Relaxed structures from a DFT study of Bi substituting for Cu at the Σ5 (310)[001] symmetric tilt grain boundary in fcc Cu; one Bi atom per 0.20 nm² of boundary, pulled along its normal at 0 K with the lateral lattice held, 40-site bicrystal 3.6 Å across at its narrowest with boundaries 12 Å apart

They can include metastable forms, forms that only their symmetry keeps from distorting, and reference structures, such as a clean host or a free molecule. Many lattices were held, and may come from another functional. Learned potentials proposed many of the starting structures, and made any amorphous part.

A periodic cell (2 Bi and 38 Cu atoms), relaxed in RPBE with the lattice held, which leaves a compressive stress of 1.1 GPa along z:
40
Lattice="3.6801 0 0 0 5.8187 0 0 0 24.6656" pbc="T T T"
Cu 0.918 1.101 0.001
Bi 2.758 4.781 0.004
Cu 0.918 3.159 1.371
Cu 2.758 1.466 1.815
Cu 0.918 5.567 2.389
Cu 2.758 3.804 3.028
Cu 0.918 2.027 3.593
Cu 2.758 0.305 4.146
Cu 0.918 4.377 4.71
Cu 2.758 2.611 5.321
Cu 0.918 0.866 5.888
Cu 2.758 4.946 6.449
Cu 0.918 3.2 7.017
Cu 2.758 1.436 7.628
Cu 0.918 5.507 8.191
Cu 2.758 3.785 8.745
Cu 0.918 2.008 9.311
Cu 2.758 0.246 9.947
Cu 0.918 4.348 10.523
Cu 2.758 2.654 10.967
Bi 0.918 1.034 12.336
Cu 2.758 4.713 12.336
Cu 2.757 2.654 13.705
Cu 0.917 4.345 14.149
Cu 2.758 0.244 14.72
Cu 0.917 2.007 15.36
Cu 2.758 3.785 15.927
Cu 0.917 5.507 16.479
Cu 2.758 1.434 17.042
Cu 0.918 3.199 17.654
Cu 2.758 4.946 18.222
Cu 0.918 0.866 18.782
Cu 2.758 2.611 19.349
Cu 0.918 4.377 19.96
Cu 2.758 0.304 20.524
Cu 0.918 2.027 21.079
Cu 2.758 3.804 21.642
Cu 0.918 5.566 22.28
Cu 2.758 1.467 22.855
Cu 0.918 3.161 23.299

A periodic cell (2 Bi and 38 Cu atoms), relaxed in RPBE with the lattice held, which leaves a tensile stress of 2.6 GPa along z:
40
Lattice="3.6801 0 0 0 5.8187 0 0 0 25.384" pbc="T T T"
Cu 0.922 1.079 0.001
Cu 0.922 3.121 1.434
Cu 2.762 1.418 1.893
Cu 0.922 5.529 2.481
Cu 2.762 3.77 3.128
Cu 0.922 2.002 3.701
Cu 2.762 0.281 4.276
Cu 0.922 4.359 4.853
Cu 2.762 2.603 5.474
Cu 0.922 0.865 6.055
Cu 2.761 4.95 6.635
Cu 0.922 3.211 7.216
Cu 2.762 1.455 7.838
Cu 0.922 5.533 8.416
Cu 2.762 3.812 8.989
Cu 0.922 2.045 9.562
Cu 2.762 0.284 10.21
Cu 0.922 4.395 10.8
Cu 2.762 2.694 11.256
Bi 0.922 1.081 12.687
Cu 2.763 4.73 12.697
Cu 2.762 2.686 14.127
Cu 0.922 4.388 14.585
Cu 2.762 0.278 15.17
Cu 0.922 2.038 15.821
Cu 2.762 3.807 16.393
Cu 0.922 5.527 16.967
Cu 2.762 1.449 17.544
Cu 0.922 3.205 18.166
Cu 2.762 4.944 18.747
Cu 0.922 0.859 19.326
Cu 2.762 2.598 19.907
Cu 0.922 4.355 20.529
Cu 2.762 0.277 21.106
Cu 0.922 1.997 21.679
Cu 2.762 3.765 22.252
Cu 0.922 5.526 22.904
Cu 2.762 1.416 23.489
Cu 0.922 3.117 23.946
Bi 2.762 4.728 25.379

A periodic cell (2 Bi and 38 Cu atoms), relaxed in RPBE with the lattice held, which leaves a tensile stress of 5.4 GPa along z:
40
Lattice="3.6801 0 0 0 5.8187 0 0 0 26.1024" pbc="T T T"
Cu 0.919 1.089 0.001
Bi 2.759 4.693 -0.002
Cu 0.919 3.1 1.521
Cu 2.759 1.386 1.981
Cu 0.919 5.503 2.587
Cu 2.759 3.746 3.243
Cu 0.92 1.984 3.823
Cu 2.759 0.265 4.413
Cu 0.919 4.347 5.003
Cu 2.759 2.598 5.635
Cu 0.92 0.865 6.229
Cu 2.76 4.954 6.821
Cu 0.92 3.221 7.415
Cu 2.759 1.472 8.047
Cu 0.919 5.554 8.637
Cu 2.759 3.836 9.228
Cu 0.92 2.074 9.807
Cu 2.759 0.316 10.462
Cu 0.919 4.434 11.071
Cu 2.759 2.719 11.53
Bi 0.919 1.12 13.047
Cu 2.759 4.724 13.058
Cu 2.759 2.711 14.573
Cu 0.919 4.425 15.034
Cu 2.759 0.308 15.637
Cu 0.919 2.066 16.295
Cu 2.759 3.829 16.875
Cu 0.919 5.548 17.464
Cu 2.759 1.466 18.055
Cu 0.919 3.215 18.686
Cu 2.759 4.949 19.28
Cu 0.919 0.86 19.873
Cu 2.759 2.594 20.466
Cu 0.919 4.343 21.099
Cu 2.759 0.261 21.688
Cu 0.919 1.98 22.278
Cu 2.759 3.742 22.858
Cu 0.919 5.5 23.514
Cu 2.759 1.383 24.121
Cu 0.919 3.098 24.58

A periodic cell (2 Bi and 38 Cu atoms), relaxed in RPBE with the lattice held, which leaves a tensile stress of 7.7 GPa along z:
40
Lattice="3.6801 0 0 0 5.8187 0 0 0 26.8208" pbc="T T T"
Bi 2.757 4.674 0
Cu 0.917 3.094 1.62
Cu 2.757 1.363 2.074
Cu 0.917 5.486 2.714
Cu 2.757 3.731 3.367
Cu 0.917 1.974 3.95
Cu 2.757 0.257 4.555
Cu 0.917 4.339 5.158
Cu 2.757 2.596 5.797
Cu 0.917 0.866 6.4
Cu 2.757 4.958 7.006
Cu 0.917 3.228 7.609
Cu 2.757 1.485 8.248
Cu 0.917 5.567 8.85
Cu 2.757 3.85 9.456
Cu 0.917 2.094 10.039
Cu 2.757 0.339 10.689
Cu 0.917 4.462 11.332
Cu 2.757 2.73 11.786
Bi 0.916 1.146 13.4
Cu 2.757 4.691 13.42
Cu 2.756 2.718 15.03
Cu 0.916 4.45 15.487
Cu 2.756 0.328 16.123
Cu 0.916 2.084 16.778
Cu 2.756 3.842 17.36
Cu 0.916 5.56 17.966
Cu 2.757 1.478 18.567
Cu 0.916 3.222 19.207
Cu 2.756 4.953 19.81
Cu 0.916 0.862 20.416
Cu 2.756 2.592 21.019
Cu 0.916 4.336 21.658
Cu 2.757 0.255 22.26
Cu 0.916 1.973 22.866
Cu 2.757 3.73 23.448
Cu 0.917 5.486 24.102
Cu 2.757 1.364 24.74
Cu 0.917 3.096 25.196
Cu 0.917 1.129 26.815

A periodic cell (2 Bi and 38 Cu atoms), relaxed in RPBE with the lattice held, which leaves a tensile stress of 9.3 GPa along z:
40
Lattice="3.6801 0 0 0 5.8187 0 0 0 27.5393" pbc="T T T"
Bi 2.756 4.663 0.015
Cu 0.915 3.083 1.727
Cu 2.755 1.337 2.183
Cu 0.915 5.461 2.865
Cu 2.755 3.708 3.501
Cu 0.915 1.958 4.085
Cu 2.755 0.241 4.707
Cu 0.915 4.321 5.32
Cu 2.755 2.584 5.962
Cu 0.915 0.857 6.574
Cu 2.755 4.949 7.189
Cu 0.915 3.223 7.8
Cu 2.755 1.485 8.443
Cu 0.915 5.565 9.056
Cu 2.755 3.849 9.678
Cu 0.915 2.098 10.261
Cu 2.755 0.346 10.899
Cu 0.915 4.47 11.579
Cu 2.755 2.724 12.035
Bi 0.915 1.153 13.754
Cu 2.754 4.631 13.78
Cu 2.756 2.712 15.499
Cu 0.916 4.462 15.954
Cu 2.756 0.339 16.631
Cu 0.916 2.094 17.273
Cu 2.756 3.847 17.854
Cu 0.916 5.566 18.477
Cu 2.756 1.488 19.088
Cu 0.916 3.229 19.732
Cu 2.756 4.957 20.343
Cu 0.916 0.868 20.959
Cu 2.756 2.597 21.57
Cu 0.916 4.338 22.214
Cu 2.756 0.259 22.825
Cu 0.916 1.979 23.447
Cu 2.756 3.732 24.029
Cu 0.916 5.487 24.672
Cu 2.756 1.364 25.347
Cu 0.916 3.113 25.802
Cu 0.917 1.185 27.508

A periodic cell (2 Bi and 38 Cu atoms), relaxed in RPBE with the lattice held, which leaves a tensile stress of 10.3 GPa along z:
40
Lattice="3.6801 0 0 0 5.8187 0 0 0 28.2577" pbc="T T T"
Bi 2.768 4.656 0.003
Cu 0.926 3.098 1.841
Cu 2.766 1.341 2.31
Cu 0.925 5.459 3.026
Cu 2.765 3.706 3.642
Cu 0.925 1.963 4.227
Cu 2.765 0.243 4.862
Cu 0.925 4.32 5.482
Cu 2.765 2.584 6.131
Cu 0.924 0.859 6.747
Cu 2.765 4.95 7.367
Cu 0.925 3.225 7.987
Cu 2.765 1.49 8.635
Cu 0.925 5.566 9.253
Cu 2.765 3.846 9.89
Cu 0.925 2.101 10.474
Cu 2.765 0.349 11.091
Cu 0.925 4.469 11.804
Cu 2.765 2.711 12.275
Bi 0.925 1.167 14.126
Cu 2.76 4.568 14.125
Cu 2.765 2.716 15.972
Cu 0.925 4.477 16.437
Cu 2.765 0.357 17.153
Cu 0.925 2.11 17.772
Cu 2.766 3.856 18.355
Cu 0.926 5.577 18.991
Cu 2.766 1.5 19.61
Cu 0.926 3.237 20.258
Cu 2.765 4.964 20.877
Cu 0.925 0.874 21.496
Cu 2.765 2.6 22.116
Cu 0.925 4.337 22.764
Cu 2.766 0.26 23.381
Cu 0.926 1.981 24.019
Cu 2.765 3.727 24.602
Cu 0.925 5.48 25.221
Cu 2.765 1.361 25.934
Cu 0.925 3.121 26.402
Cu 0.931 1.256 28.233

A periodic cell (2 Bi and 38 Cu atoms), relaxed in RPBE with the lattice held, which leaves a tensile stress of 10.7 GPa along z:
40
Lattice="3.6801 0 0 0 5.8187 0 0 0 28.6169" pbc="T T T"
Bi 2.767 4.65 0.009
Cu 0.929 3.112 1.898
Cu 2.768 1.352 2.386
Cu 0.929 5.467 3.111
Cu 2.769 3.714 3.713
Cu 0.928 1.973 4.3
Cu 2.769 0.251 4.945
Cu 0.929 4.326 5.565
Cu 2.769 2.593 6.214
Cu 0.929 0.868 6.836
Cu 2.769 4.958 7.457
Cu 0.929 3.233 8.078
Cu 2.768 1.499 8.728
Cu 0.928 5.574 9.348
Cu 2.769 3.851 9.994
Cu 0.928 2.111 10.581
Cu 2.768 0.36 11.179
Cu 0.928 4.472 11.902
Cu 2.767 2.714 12.4
Bi 0.927 1.175 14.305
Cu 2.768 4.529 14.322
Cu 2.766 2.701 16.212
Cu 0.926 4.463 16.699
Cu 2.766 0.35 17.422
Cu 0.926 2.102 18.028
Cu 2.765 3.846 18.612
Cu 0.926 5.568 19.258
Cu 2.766 1.494 19.878
Cu 0.925 3.23 20.526
Cu 2.766 4.956 21.151
Cu 0.926 0.867 21.77
Cu 2.766 2.593 22.391
Cu 0.926 4.328 23.041
Cu 2.766 0.254 23.661
Cu 0.926 1.977 24.307
Cu 2.767 3.719 24.891
Cu 0.926 5.471 25.494
Cu 2.767 1.359 26.219
Cu 0.927 3.12 26.709
Cu 0.941 1.292 28.605

A periodic cell (2 Bi and 38 Cu atoms), relaxed in RPBE with the lattice held, which leaves a tensile stress of 10.8 GPa along z:
40
Lattice="3.6801 0 0 0 5.8187 0 0 0 28.7965" pbc="T T T"
Bi 2.772 4.637 0.023
Cu 0.932 3.109 1.931
Cu 2.772 1.349 2.433
Cu 0.932 5.461 3.158
Cu 2.772 3.711 3.756
Cu 0.932 1.971 4.342
Cu 2.772 0.248 4.989
Cu 0.932 4.323 5.611
Cu 2.772 2.59 6.262
Cu 0.932 0.865 6.886
Cu 2.772 4.956 7.506
Cu 0.932 3.23 8.128
Cu 2.772 1.499 8.779
Cu 0.932 5.572 9.401
Cu 2.772 3.849 10.049
Cu 0.931 2.111 10.637
Cu 2.772 0.36 11.23
Cu 0.932 4.47 11.955
Cu 2.771 2.713 12.465
Bi 0.929 1.184 14.397
Cu 2.747 4.515 14.416
Cu 2.771 2.699 16.33
Cu 0.932 4.46 16.827
Cu 2.772 0.35 17.554
Cu 0.932 2.102 18.153
Cu 2.772 3.843 18.739
Cu 0.931 5.568 19.387
Cu 2.771 1.495 20.008
Cu 0.931 3.229 20.659
Cu 2.771 4.956 21.282
Cu 0.932 0.868 21.903
Cu 2.772 2.592 22.525
Cu 0.931 4.327 23.176
Cu 2.771 0.254 23.796
Cu 0.931 1.98 24.446
Cu 2.772 3.721 25.033
Cu 0.931 5.471 25.627
Cu 2.772 1.363 26.354
Cu 0.932 3.122 26.86
Cu 0.923 1.308 28.784
